Relaxed structures from a DFT study of these cases:
- a 2-atom Sb cluster on bare TiN(100)
- a single Sb adatom on bare TiN(100)
- a 3-atom Sb cluster on bare TiN(100)
- a 4-atom Sb cluster on bare TiN(100)
- a 5-atom Sb cluster on bare TiN(100)
- a 6-atom Sb cluster on bare TiN(100)

They can include metastable forms and reference structures, such as a clean host or a free molecule. Learned potentials proposed many of the starting structures, and made any amorphous part.

A slab (N52Sb5Ti52), relaxed in PBEsol with the first 52 atoms held:
109
Lattice="10.77 0 0 0 10.77 0 0 0 24.9" pbc="T T F"
N 0 0 2
Ti 2.071 0.414 2
N 4.142 0.828 2
Ti 6.214 1.243 2
N 8.285 1.657 2
Ti 10.356 2.071 2
N 1.657 2.485 2
Ti 3.728 2.9 2
N 5.799 3.314 2
Ti 7.87 3.728 2
N 9.942 4.142 2
Ti 1.243 4.556 2
N 3.314 4.971 2
Ti 5.385 5.385 2
N 7.456 5.799 2
Ti 9.527 6.214 2
N 0.828 6.628 2
Ti 2.9 7.042 2
N 4.971 7.456 2
Ti 7.042 7.87 2
N 9.113 8.285 2
Ti 0.414 8.699 2
N 2.485 9.113 2
Ti 4.556 9.527 2
N 6.628 9.942 2
Ti 8.699 10.356 2
Ti 0 0 4.112
N 2.071 0.414 4.112
Ti 4.142 0.828 4.112
N 6.214 1.243 4.112
Ti 8.285 1.657 4.112
N 10.356 2.071 4.112
Ti 1.657 2.485 4.112
N 3.728 2.9 4.112
Ti 5.799 3.314 4.112
N 7.87 3.728 4.112
Ti 9.942 4.142 4.112
N 1.243 4.556 4.112
Ti 3.314 4.971 4.112
N 5.385 5.385 4.112
Ti 7.456 5.799 4.112
N 9.527 6.214 4.112
Ti 0.828 6.628 4.112
N 2.9 7.042 4.112
Ti 4.971 7.456 4.112
N 7.042 7.87 4.112
Ti 9.113 8.285 4.112
N 0.414 8.699 4.112
Ti 2.485 9.113 4.112
N 4.556 9.527 4.112
Ti 6.628 9.942 4.112
N 8.699 10.356 4.112
N 0 0 6.236
Ti 2.069 0.417 6.212
N 4.142 0.824 6.233
Ti 6.197 1.233 6.201
N 8.285 1.655 6.223
Ti 10.375 2.057 6.206
N 1.657 2.485 6.228
Ti 3.717 2.878 6.206
N 5.8 3.309 6.223
Ti 7.877 3.727 6.199
N 9.944 4.141 6.223
Ti 1.246 4.547 6.206
N 3.315 4.965 6.224
Ti 5.382 5.385 6.206
N 7.458 5.799 6.218
Ti 9.533 6.222 6.202
N 0.829 6.633 6.242
Ti 2.895 7.05 6.216
N 4.966 7.458 6.243
Ti 7.033 7.872 6.207
N 9.113 8.29 6.225
Ti 0.424 8.721 6.225
N 2.483 9.118 6.249
Ti 4.536 9.537 6.226
N 6.626 9.941 6.227
Ti 8.714 10.359 6.206
Ti 8.289 1.653 8.201
Ti 5.817 3.305 8.201
Ti 9.946 4.136 8.203
Ti 3.327 4.888 8.21
Ti 7.468 5.793 8.199
Ti 9.099 8.296 8.208
Ti 6.62 9.951 8.208
Ti 10.766 0.011 8.311
N 2.069 0.417 8.29
Ti 4.136 0.848 8.309
N 6.235 1.244 8.324
N 10.334 2.089 8.32
Ti 1.643 2.483 8.287
N 3.747 2.912 8.326
N 1.237 4.56 8.312
N 5.395 5.37 8.336
Ti 0.778 6.622 8.255
N 2.905 7.022 8.257
Ti 5.017 7.455 8.253
N 0.402 8.695 8.325
Ti 2.475 9.188 8.311
N 4.563 9.521 8.328
N 8.68 10.355 8.328
N 7.872 3.726 8.351
N 9.526 6.212 8.365
N 7.042 7.869 8.368
Sb 2.865 6.978 10.439
Sb 0.045 0.086 11.249
Sb 4.129 0.911 11.243
Sb 1.714 2.348 11.171
Sb 2.441 9.497 11.701

A slab (N52Sb6Ti52), relaxed in r2SCAN+rVV10 with the first 52 atoms held:
110
Lattice="10.77 0 0 0 10.77 0 0 0 24.9" pbc="T T F"
N 0 0 2
Ti 2.071 0.414 2
N 4.142 0.828 2
Ti 6.214 1.243 2
N 8.285 1.657 2
Ti 10.356 2.071 2
N 1.657 2.485 2
Ti 3.728 2.9 2
N 5.799 3.314 2
Ti 7.87 3.728 2
N 9.942 4.142 2
Ti 1.243 4.556 2
N 3.314 4.971 2
Ti 5.385 5.385 2
N 7.456 5.799 2
Ti 9.527 6.214 2
N 0.828 6.628 2
Ti 2.9 7.042 2
N 4.971 7.456 2
Ti 7.042 7.87 2
N 9.113 8.285 2
Ti 0.414 8.699 2
N 2.485 9.113 2
Ti 4.556 9.527 2
N 6.628 9.942 2
Ti 8.699 10.356 2
Ti 0 0 4.112
N 2.071 0.414 4.112
Ti 4.142 0.828 4.112
N 6.214 1.243 4.112
Ti 8.285 1.657 4.112
N 10.356 2.071 4.112
Ti 1.657 2.485 4.112
N 3.728 2.9 4.112
Ti 5.799 3.314 4.112
N 7.87 3.728 4.112
Ti 9.942 4.142 4.112
N 1.243 4.556 4.112
Ti 3.314 4.971 4.112
N 5.385 5.385 4.112
Ti 7.456 5.799 4.112
N 9.527 6.214 4.112
Ti 0.828 6.628 4.112
N 2.9 7.042 4.112
Ti 4.971 7.456 4.112
N 7.042 7.87 4.112
Ti 9.113 8.285 4.112
N 0.414 8.699 4.112
Ti 2.485 9.113 4.112
N 4.556 9.527 4.112
Ti 6.628 9.942 4.112
N 8.699 10.356 4.112
N 0.001 0.003 6.245
Ti 2.082 0.434 6.233
Ti 6.189 1.256 6.232
Ti 10.368 2.099 6.226
Ti 3.723 2.898 6.24
Ti 7.867 3.727 6.233
Ti 1.246 4.557 6.239
Ti 5.375 5.355 6.228
Ti 9.55 6.198 6.232
Ti 2.885 7.023 6.231
N 4.969 7.452 6.246
Ti 7.046 7.866 6.227
N 9.115 8.282 6.247
Ti 0.418 8.68 6.23
N 2.485 9.112 6.248
Ti 4.552 9.545 6.225
N 6.626 9.943 6.246
Ti 8.696 10.362 6.228
N 4.14 0.831 6.262
N 8.284 1.659 6.251
N 1.657 2.487 6.273
N 5.798 3.314 6.265
N 9.941 4.143 6.261
N 3.313 4.967 6.267
N 7.457 5.796 6.252
N 0.831 6.626 6.263
Ti 0 0.006 8.242
Ti 4.97 7.449 8.236
Ti 9.116 8.284 8.248
Ti 2.484 9.111 8.246
Ti 6.624 9.941 8.249
N 2.062 0.391 8.345
N 6.236 1.23 8.318
Ti 8.277 1.662 8.25
N 10.341 2.054 8.34
N 3.724 2.901 8.3
N 7.872 3.727 8.339
N 1.244 4.554 8.299
N 5.391 5.406 8.337
Ti 7.459 5.791 8.253
N 9.508 6.229 8.323
N 2.914 7.057 8.343
Ti 4.134 0.824 8.371
Ti 1.653 2.487 8.38
Ti 5.796 3.307 8.393
Ti 9.94 4.141 8.378
Ti 3.311 4.965 8.362
Ti 0.831 6.629 8.379
N 7.042 7.868 8.386
N 0.411 8.712 8.361
N 4.557 9.512 8.362
N 8.696 10.355 8.386
Sb 4.378 1.123 11.262
Sb 1.652 2.35 11.341
Sb 5.806 3.436 11.314
Sb 10.109 4.274 11.278
Sb 3.128 4.715 11.323
Sb 0.831 6.547 11.31

A slab (N52Sb6Ti52), relaxed in r2SCAN+rVV10 with the first 52 atoms held:
110
Lattice="10.77 0 0 0 10.77 0 0 0 24.9" pbc="T T F"
N 0 0 2
Ti 2.071 0.414 2
N 4.142 0.828 2
Ti 6.214 1.243 2
N 8.285 1.657 2
Ti 10.356 2.071 2
N 1.657 2.485 2
Ti 3.728 2.9 2
N 5.799 3.314 2
Ti 7.87 3.728 2
N 9.942 4.142 2
Ti 1.243 4.556 2
N 3.314 4.971 2
Ti 5.385 5.385 2
N 7.456 5.799 2
Ti 9.527 6.214 2
N 0.828 6.628 2
Ti 2.9 7.042 2
N 4.971 7.456 2
Ti 7.042 7.87 2
N 9.113 8.285 2
Ti 0.414 8.699 2
N 2.485 9.113 2
Ti 4.556 9.527 2
N 6.628 9.942 2
Ti 8.699 10.356 2
Ti 0 0 4.112
N 2.071 0.414 4.112
Ti 4.142 0.828 4.112
N 6.214 1.243 4.112
Ti 8.285 1.657 4.112
N 10.356 2.071 4.112
Ti 1.657 2.485 4.112
N 3.728 2.9 4.112
Ti 5.799 3.314 4.112
N 7.87 3.728 4.112
Ti 9.942 4.142 4.112
N 1.243 4.556 4.112
Ti 3.314 4.971 4.112
N 5.385 5.385 4.112
Ti 7.456 5.799 4.112
N 9.527 6.214 4.112
Ti 0.828 6.628 4.112
N 2.9 7.042 4.112
Ti 4.971 7.456 4.112
N 7.042 7.87 4.112
Ti 9.113 8.285 4.112
N 0.414 8.699 4.112
Ti 2.485 9.113 4.112
N 4.556 9.527 4.112
Ti 6.628 9.942 4.112
N 8.699 10.356 4.112
N 10.768 0.003 6.236
Ti 6.229 1.242 6.233
Ti 3.707 2.885 6.232
N 5.802 3.312 6.248
Ti 7.897 3.719 6.233
Ti 1.226 4.524 6.228
Ti 5.392 5.384 6.227
N 7.459 5.801 6.247
Ti 9.53 6.222 6.227
Ti 2.889 7.051 6.224
N 4.969 7.458 6.243
Ti 7.048 7.882 6.229
N 9.113 8.291 6.25
Ti 0.407 8.742 6.231
Ti 4.535 9.53 6.232
Ti 8.739 10.369 6.238
Ti 2.025 0.416 6.251
N 4.135 0.826 6.262
N 8.293 1.656 6.26
Ti 10.371 2.041 6.256
N 1.655 2.481 6.267
N 9.945 4.136 6.275
N 3.314 4.967 6.251
N 0.826 6.632 6.254
N 2.48 9.115 6.252
N 6.63 9.946 6.255
Ti 5.82 3.313 8.243
N 1.27 4.602 8.24
Ti 7.459 5.811 8.247
Ti 4.962 7.457 8.241
N 0.405 8.694 8.247
N 2.068 0.392 8.272
Ti 4.153 0.842 8.265
Ti 8.314 1.629 8.347
N 10.374 2.037 8.295
N 3.735 2.904 8.348
Ti 3.324 4.966 8.25
Ti 0.829 6.622 8.263
Ti 9.117 8.31 8.333
Ti 6.598 9.941 8.253
N 8.699 10.355 8.275
N 6.204 1.243 8.373
N 7.88 3.733 8.398
Ti 9.922 4.164 8.374
N 5.387 5.385 8.385
N 9.519 6.229 8.351
N 2.9 7.033 8.355
N 7.034 7.876 8.377
Ti 2.466 9.112 8.352
N 4.554 9.528 8.388
Ti 1.605 2.475 8.478
Ti 0.013 10.737 8.92
Sb 0.658 4.212 10.791
Sb 8.79 0.897 11.121
Sb 1.669 9.326 11.132
Sb 1.911 1.366 11.151
Sb 9.635 8.995 11.153
Sb 10.59 2.29 12.788

A slab (N52Sb6Ti52), relaxed in r2SCAN+rVV10 with the first 52 atoms held:
110
Lattice="10.77 0 0 0 10.77 0 0 0 24.9" pbc="T T F"
N 0 0 2
Ti 2.071 0.414 2
N 4.142 0.828 2
Ti 6.214 1.243 2
N 8.285 1.657 2
Ti 10.356 2.071 2
N 1.657 2.485 2
Ti 3.728 2.9 2
N 5.799 3.314 2
Ti 7.87 3.728 2
N 9.942 4.142 2
Ti 1.243 4.556 2
N 3.314 4.971 2
Ti 5.385 5.385 2
N 7.456 5.799 2
Ti 9.527 6.214 2
N 0.828 6.628 2
Ti 2.9 7.042 2
N 4.971 7.456 2
Ti 7.042 7.87 2
N 9.113 8.285 2
Ti 0.414 8.699 2
N 2.485 9.113 2
Ti 4.556 9.527 2
N 6.628 9.942 2
Ti 8.699 10.356 2
Ti 0 0 4.112
N 2.071 0.414 4.112
Ti 4.142 0.828 4.112
N 6.214 1.243 4.112
Ti 8.285 1.657 4.112
N 10.356 2.071 4.112
Ti 1.657 2.485 4.112
N 3.728 2.9 4.112
Ti 5.799 3.314 4.112
N 7.87 3.728 4.112
Ti 9.942 4.142 4.112
N 1.243 4.556 4.112
Ti 3.314 4.971 4.112
N 5.385 5.385 4.112
Ti 7.456 5.799 4.112
N 9.527 6.214 4.112
Ti 0.828 6.628 4.112
N 2.9 7.042 4.112
Ti 4.971 7.456 4.112
N 7.042 7.87 4.112
Ti 9.113 8.285 4.112
N 0.414 8.699 4.112
Ti 2.485 9.113 4.112
N 4.556 9.527 4.112
Ti 6.628 9.942 4.112
N 8.699 10.356 4.112
Ti 2.078 0.411 6.226
N 4.144 0.829 6.246
Ti 6.214 1.236 6.228
Ti 10.356 2.078 6.226
Ti 3.735 2.906 6.244
Ti 7.875 3.751 6.226
Ti 1.218 4.572 6.225
Ti 5.396 5.413 6.226
Ti 9.511 6.223 6.248
Ti 2.903 7.046 6.229
Ti 7.04 7.875 6.235
Ti 0.393 8.679 6.225
N 2.485 9.113 6.248
Ti 4.577 9.521 6.229
Ti 8.685 10.336 6.225
N 10.767 10.767 6.25
N 8.284 1.658 6.25
N 1.659 2.487 6.251
N 5.802 3.321 6.26
N 9.941 4.147 6.271
N 3.315 4.975 6.253
N 7.454 5.8 6.26
N 0.822 6.626 6.277
N 4.967 7.46 6.265
N 9.111 8.283 6.266
N 6.628 9.942 6.263
Ti 4.143 0.841 8.25
Ti 8.288 1.656 8.245
N 1.295 4.531 8.237
Ti 2.485 9.111 8.246
Ti -0.001 10.758 8.25
Ti 1.658 2.481 8.26
Ti 5.81 3.332 8.288
N 7.9 3.696 8.323
Ti 3.318 4.978 8.259
N 5.357 5.378 8.291
N 9.484 6.231 8.314
N 2.882 7.052 8.344
N 7.045 7.853 8.303
N 0.435 8.698 8.344
N 8.706 10.38 8.337
N 2.069 0.417 8.386
N 6.213 1.257 8.371
N 10.353 2.061 8.356
N 3.731 2.908 8.393
Ti 9.925 4.138 8.384
Ti 7.443 5.824 8.375
Ti 0.816 6.638 8.382
Ti 4.969 7.483 8.39
Ti 9.09 8.293 8.386
N 4.537 9.543 8.354
Ti 6.617 9.964 8.356
Sb 0.49 4.97 10.769
Sb 6.859 5.037 11.088
Sb 6.726 9.456 11.237
Sb 5.086 7.204 11.298
Sb 9.359 8.58 11.269
Sb 9.171 6.008 12.403

A slab (N52Sb6Ti52), relaxed in RPBE with the first 52 atoms held:
110
Lattice="10.77 0 0 0 10.77 0 0 0 24.9" pbc="T T F"
N 0 0 2
Ti 2.071 0.414 2
N 4.142 0.828 2
Ti 6.214 1.243 2
N 8.285 1.657 2
Ti 10.356 2.071 2
N 1.657 2.485 2
Ti 3.728 2.9 2
N 5.799 3.314 2
Ti 7.87 3.728 2
N 9.942 4.142 2
Ti 1.243 4.556 2
N 3.314 4.971 2
Ti 5.385 5.385 2
N 7.456 5.799 2
Ti 9.527 6.214 2
N 0.828 6.628 2
Ti 2.9 7.042 2
N 4.971 7.456 2
Ti 7.042 7.87 2
N 9.113 8.285 2
Ti 0.414 8.699 2
N 2.485 9.113 2
Ti 4.556 9.527 2
N 6.628 9.942 2
Ti 8.699 10.356 2
Ti 0 0 4.112
N 2.071 0.414 4.112
Ti 4.142 0.828 4.112
N 6.214 1.243 4.112
Ti 8.285 1.657 4.112
N 10.356 2.071 4.112
Ti 1.657 2.485 4.112
N 3.728 2.9 4.112
Ti 5.799 3.314 4.112
N 7.87 3.728 4.112
Ti 9.942 4.142 4.112
N 1.243 4.556 4.112
Ti 3.314 4.971 4.112
N 5.385 5.385 4.112
Ti 7.456 5.799 4.112
N 9.527 6.214 4.112
Ti 0.828 6.628 4.112
N 2.9 7.042 4.112
Ti 4.971 7.456 4.112
N 7.042 7.87 4.112
Ti 9.113 8.285 4.112
N 0.414 8.699 4.112
Ti 2.485 9.113 4.112
N 4.556 9.527 4.112
Ti 6.628 9.942 4.112
N 8.699 10.356 4.112
N 0.002 0.003 6.28
Ti 2.081 0.434 6.28
N 4.14 0.831 6.306
Ti 6.189 1.257 6.28
N 8.284 1.66 6.287
Ti 10.369 2.099 6.273
N 1.657 2.489 6.316
Ti 3.723 2.899 6.292
N 5.798 3.314 6.308
Ti 7.867 3.727 6.28
N 9.942 4.143 6.303
Ti 1.247 4.557 6.29
N 3.312 4.966 6.311
Ti 5.375 5.355 6.276
N 7.457 5.796 6.288
Ti 9.549 6.198 6.279
N 0.831 6.625 6.307
Ti 2.886 7.023 6.278
N 4.969 7.452 6.281
Ti 7.046 7.866 6.271
N 9.115 8.282 6.284
Ti 0.418 8.68 6.275
N 2.485 9.113 6.284
Ti 4.552 9.545 6.27
N 6.625 9.944 6.282
Ti 8.696 10.361 6.272
Ti -0.001 0.006 8.302
Ti 8.278 1.662 8.313
Ti 7.459 5.792 8.316
Ti 4.971 7.45 8.297
Ti 9.116 8.285 8.312
Ti 2.484 9.111 8.308
Ti 6.625 9.94 8.312
N 2.061 0.392 8.433
Ti 4.134 0.824 8.448
N 6.235 1.23 8.406
N 10.341 2.054 8.429
N 3.725 2.9 8.395
N 7.872 3.727 8.429
N 1.244 4.555 8.393
Ti 3.312 4.965 8.443
N 5.392 5.405 8.426
N 9.509 6.229 8.41
N 2.915 7.057 8.431
N 0.411 8.713 8.449
N 4.557 9.512 8.45
Ti 1.652 2.485 8.463
Ti 5.796 3.307 8.475
Ti 9.94 4.142 8.455
Ti 0.831 6.63 8.46
N 7.043 7.868 8.472
N 8.695 10.356 8.471
Sb 4.403 1.093 11.424
Sb 10.086 4.295 11.436
Sb 1.638 2.329 11.51
Sb 5.843 3.434 11.481
Sb 3.13 4.724 11.484
Sb 0.817 6.599 11.478

A slab (N52Sb6Ti52), relaxed in PBEsol with the first 52 atoms held:
110
Lattice="10.77 0 0 0 10.77 0 0 0 24.9" pbc="T T F"
N 0 0 2
Ti 2.071 0.414 2
N 4.142 0.828 2
Ti 6.214 1.243 2
N 8.285 1.657 2
Ti 10.356 2.071 2
N 1.657 2.485 2
Ti 3.728 2.9 2
N 5.799 3.314 2
Ti 7.87 3.728 2
N 9.942 4.142 2
Ti 1.243 4.556 2
N 3.314 4.971 2
Ti 5.385 5.385 2
N 7.456 5.799 2
Ti 9.527 6.214 2
N 0.828 6.628 2
Ti 2.9 7.042 2
N 4.971 7.456 2
Ti 7.042 7.87 2
N 9.113 8.285 2
Ti 0.414 8.699 2
N 2.485 9.113 2
Ti 4.556 9.527 2
N 6.628 9.942 2
Ti 8.699 10.356 2
Ti 0 0 4.112
N 2.071 0.414 4.112
Ti 4.142 0.828 4.112
N 6.214 1.243 4.112
Ti 8.285 1.657 4.112
N 10.356 2.071 4.112
Ti 1.657 2.485 4.112
N 3.728 2.9 4.112
Ti 5.799 3.314 4.112
N 7.87 3.728 4.112
Ti 9.942 4.142 4.112
N 1.243 4.556 4.112
Ti 3.314 4.971 4.112
N 5.385 5.385 4.112
Ti 7.456 5.799 4.112
N 9.527 6.214 4.112
Ti 0.828 6.628 4.112
N 2.9 7.042 4.112
Ti 4.971 7.456 4.112
N 7.042 7.87 4.112
Ti 9.113 8.285 4.112
N 0.414 8.699 4.112
Ti 2.485 9.113 4.112
N 4.556 9.527 4.112
Ti 6.628 9.942 4.112
N 8.699 10.356 4.112
N 0.002 0.003 6.222
Ti 2.078 0.434 6.212
N 4.14 0.834 6.241
Ti 6.194 1.254 6.214
N 8.285 1.659 6.228
Ti 10.367 2.096 6.207
Ti 3.722 2.902 6.224
N 5.797 3.315 6.249
Ti 7.865 3.724 6.214
N 9.941 4.142 6.239
Ti 1.246 4.558 6.219
N 3.312 4.966 6.242
Ti 5.375 5.356 6.213
N 7.455 5.795 6.232
Ti 9.545 6.199 6.211
N 0.83 6.625 6.241
Ti 2.887 7.025 6.209
N 4.969 7.452 6.223
Ti 7.045 7.866 6.204
N 9.115 8.282 6.225
Ti 0.418 8.68 6.206
N 2.485 9.113 6.225
Ti 4.553 9.542 6.2
N 6.627 9.943 6.223
Ti 8.698 10.36 6.205
N 1.657 2.489 6.251
Ti 0.005 0.005 8.202
Ti 8.278 1.66 8.212
Ti 7.457 5.789 8.217
Ti 4.967 7.449 8.196
Ti 9.117 8.28 8.207
Ti 2.483 9.111 8.204
Ti 6.627 9.941 8.206
N 2.065 0.388 8.321
Ti 4.134 0.822 8.293
N 6.248 1.223 8.291
N 10.343 2.048 8.315
Ti 1.648 2.493 8.327
N 3.721 2.912 8.276
Ti 5.791 3.295 8.346
N 7.875 3.723 8.313
Ti 9.933 4.143 8.309
N 1.247 4.556 8.275
Ti 3.305 4.964 8.308
N 5.389 5.418 8.3
N 9.505 6.227 8.305
Ti 0.827 6.63 8.307
N 2.914 7.064 8.314
N 0.41 8.712 8.334
N 4.557 9.516 8.336
N 8.697 10.352 8.348
N 7.042 7.868 8.351
Sb 4.635 1.356 11.122
Sb 10.218 4.136 11.212
Sb 1.809 2.291 11.296
Sb 5.923 3.729 11.258
Sb 3.128 4.744 11.26
Sb 0.804 6.484 11.253

A slab (N52Sb6Ti52), relaxed in RPBE with the first 52 atoms held:
110
Lattice="10.77 0 0 0 10.77 0 0 0 24.9" pbc="T T F"
N 0 0 2
Ti 2.071 0.414 2
N 4.142 0.828 2
Ti 6.214 1.243 2
N 8.285 1.657 2
Ti 10.356 2.071 2
N 1.657 2.485 2
Ti 3.728 2.9 2
N 5.799 3.314 2
Ti 7.87 3.728 2
N 9.942 4.142 2
Ti 1.243 4.556 2
N 3.314 4.971 2
Ti 5.385 5.385 2
N 7.456 5.799 2
Ti 9.527 6.214 2
N 0.828 6.628 2
Ti 2.9 7.042 2
N 4.971 7.456 2
Ti 7.042 7.87 2
N 9.113 8.285 2
Ti 0.414 8.699 2
N 2.485 9.113 2
Ti 4.556 9.527 2
N 6.628 9.942 2
Ti 8.699 10.356 2
Ti 0 0 4.112
N 2.071 0.414 4.112
Ti 4.142 0.828 4.112
N 6.214 1.243 4.112
Ti 8.285 1.657 4.112
N 10.356 2.071 4.112
Ti 1.657 2.485 4.112
N 3.728 2.9 4.112
Ti 5.799 3.314 4.112
N 7.87 3.728 4.112
Ti 9.942 4.142 4.112
N 1.243 4.556 4.112
Ti 3.314 4.971 4.112
N 5.385 5.385 4.112
Ti 7.456 5.799 4.112
N 9.527 6.214 4.112
Ti 0.828 6.628 4.112
N 2.9 7.042 4.112
Ti 4.971 7.456 4.112
N 7.042 7.87 4.112
Ti 9.113 8.285 4.112
N 0.414 8.699 4.112
Ti 2.485 9.113 4.112
N 4.556 9.527 4.112
Ti 6.628 9.942 4.112
N 8.699 10.356 4.112
N 10.768 0.004 6.253
Ti 2.026 0.417 6.307
N 4.134 0.827 6.302
Ti 6.229 1.242 6.286
N 8.293 1.655 6.303
Ti 10.369 2.041 6.308
N 1.653 2.48 6.305
Ti 3.708 2.885 6.282
N 5.803 3.312 6.285
Ti 7.897 3.718 6.285
N 9.945 4.134 6.318
Ti 1.225 4.526 6.282
N 3.312 4.968 6.29
Ti 5.392 5.383 6.272
N 7.46 5.8 6.286
Ti 9.531 6.219 6.275
N 0.825 6.632 6.297
Ti 2.889 7.053 6.274
N 4.968 7.459 6.282
Ti 7.049 7.882 6.277
N 9.113 8.29 6.29
Ti 0.407 8.741 6.277
N 2.478 9.117 6.294
Ti 4.536 9.532 6.283
N 6.63 9.945 6.293
Ti 8.736 10.369 6.285
Ti 4.159 0.843 8.332
Ti 5.822 3.313 8.309
N 1.267 4.593 8.344
Ti 3.328 4.966 8.314
Ti 7.458 5.811 8.315
Ti 0.831 6.62 8.33
Ti 4.962 7.457 8.307
N 0.403 8.71 8.34
Ti 6.595 9.938 8.32
N 2.049 0.398 8.374
Ti 8.315 1.626 8.422
N 10.373 2.023 8.401
N 3.735 2.9 8.443
N 9.522 6.229 8.444
N 2.898 7.034 8.443
Ti 9.117 8.311 8.404
Ti 2.461 9.12 8.429
N 8.714 10.356 8.364
N 6.205 1.24 8.463
Ti 1.606 2.471 8.544
N 7.878 3.733 8.489
Ti 9.923 4.164 8.455
N 5.387 5.386 8.473
N 7.034 7.878 8.466
N 4.553 9.531 8.479
Ti 0.004 10.726 9.068
Sb 0.585 4.219 10.98
Sb 8.703 0.88 11.305
Sb 9.621 8.968 11.319
Sb 1.684 9.364 11.29
Sb 1.955 1.454 11.392
Sb 10.518 2.3 13

A slab (N52Sb6Ti52), relaxed in PBEsol with the first 52 atoms held:
110
Lattice="10.77 0 0 0 10.77 0 0 0 24.9" pbc="T T F"
N 0 0 2
Ti 2.071 0.414 2
N 4.142 0.828 2
Ti 6.214 1.243 2
N 8.285 1.657 2
Ti 10.356 2.071 2
N 1.657 2.485 2
Ti 3.728 2.9 2
N 5.799 3.314 2
Ti 7.87 3.728 2
N 9.942 4.142 2
Ti 1.243 4.556 2
N 3.314 4.971 2
Ti 5.385 5.385 2
N 7.456 5.799 2
Ti 9.527 6.214 2
N 0.828 6.628 2
Ti 2.9 7.042 2
N 4.971 7.456 2
Ti 7.042 7.87 2
N 9.113 8.285 2
Ti 0.414 8.699 2
N 2.485 9.113 2
Ti 4.556 9.527 2
N 6.628 9.942 2
Ti 8.699 10.356 2
Ti 0 0 4.112
N 2.071 0.414 4.112
Ti 4.142 0.828 4.112
N 6.214 1.243 4.112
Ti 8.285 1.657 4.112
N 10.356 2.071 4.112
Ti 1.657 2.485 4.112
N 3.728 2.9 4.112
Ti 5.799 3.314 4.112
N 7.87 3.728 4.112
Ti 9.942 4.142 4.112
N 1.243 4.556 4.112
Ti 3.314 4.971 4.112
N 5.385 5.385 4.112
Ti 7.456 5.799 4.112
N 9.527 6.214 4.112
Ti 0.828 6.628 4.112
N 2.9 7.042 4.112
Ti 4.971 7.456 4.112
N 7.042 7.87 4.112
Ti 9.113 8.285 4.112
N 0.414 8.699 4.112
Ti 2.485 9.113 4.112
N 4.556 9.527 4.112
Ti 6.628 9.942 4.112
N 8.699 10.356 4.112
N 10.769 0.003 6.242
Ti 2.028 0.416 6.229
N 4.136 0.827 6.242
Ti 6.228 1.242 6.211
N 8.292 1.656 6.238
Ti 10.367 2.043 6.229
N 1.654 2.481 6.244
Ti 3.709 2.885 6.211
N 5.802 3.313 6.226
Ti 7.894 3.719 6.211
Ti 1.227 4.527 6.214
N 3.313 4.967 6.232
Ti 5.391 5.384 6.206
N 7.458 5.801 6.225
Ti 9.53 6.222 6.207
N 0.826 6.631 6.236
Ti 2.889 7.051 6.205
N 4.968 7.458 6.223
Ti 7.047 7.882 6.207
N 9.114 8.292 6.229
Ti 0.408 8.738 6.211
N 2.48 9.116 6.233
Ti 4.537 9.53 6.211
N 6.63 9.946 6.234
Ti 8.737 10.369 6.219
N 9.944 4.137 6.251
Ti 4.156 0.843 8.228
Ti 5.821 3.314 8.203
N 1.268 4.6 8.232
Ti 3.325 4.967 8.215
Ti 7.457 5.811 8.208
Ti 0.83 6.621 8.228
Ti 4.964 7.457 8.202
N 0.406 8.686 8.229
Ti 6.599 9.941 8.215
N 2.076 0.396 8.256
N 6.203 1.244 8.341
Ti 8.312 1.633 8.295
N 10.373 2.043 8.269
N 3.742 2.905 8.32
Ti 9.915 4.165 8.311
N 9.516 6.227 8.328
N 2.903 7.032 8.327
N 7.032 7.875 8.346
Ti 9.115 8.306 8.281
Ti 2.471 9.111 8.298
N 8.692 10.358 8.259
Ti 1.607 2.474 8.388
N 7.875 3.736 8.364
N 5.387 5.386 8.352
N 4.559 9.528 8.356
Ti 0.015 10.736 8.824
Sb 0.673 4.191 10.72
Sb 8.861 0.93 11.042
Sb 1.901 1.382 11.067
Sb 9.639 9.023 11.07
Sb 1.653 9.351 11.055
Sb 10.619 2.293 12.756
